Relaxed point defects in ScMg3 (Amm2)

Each is one defect in a periodic cell, named by the atoms that it adds and removes. Nearby atoms may have rearranged, and its site needn't be the most stable one. Unless it was free, the lattice is the bulk crystal's, which may come from another functional.

One interstitial H atom (HMg12Sc4, net moment 0.7 μB), relaxed in r2SCAN with the lattice free:
17
Lattice="5.1728 0 0.0047 0.005 6.4384 5.6081 0.0051 -6.4384 5.6081" pbc="T T T"
H 3.208 -0.008 0.021
Sc 0.015 -0.008 0.066
Sc 2.58 -0.008 1.903
Mg 5.169 -1.688 2.828
Mg 5.169 1.672 2.828
Sc 2.592 -4.842 4.657
Mg 2.589 -1.614 4.724
Mg 2.589 1.597 4.724
Sc 2.592 4.825 4.657
Mg 0.007 -0.008 5.518
Mg 0.007 -3.238 5.631
Mg 0.007 3.221 5.631
Mg 2.591 -3.234 7.432
Mg 2.591 3.218 7.432
Mg 2.594 -0.008 7.505
Mg 0.009 -1.55 8.437
Mg 0.009 1.533 8.437
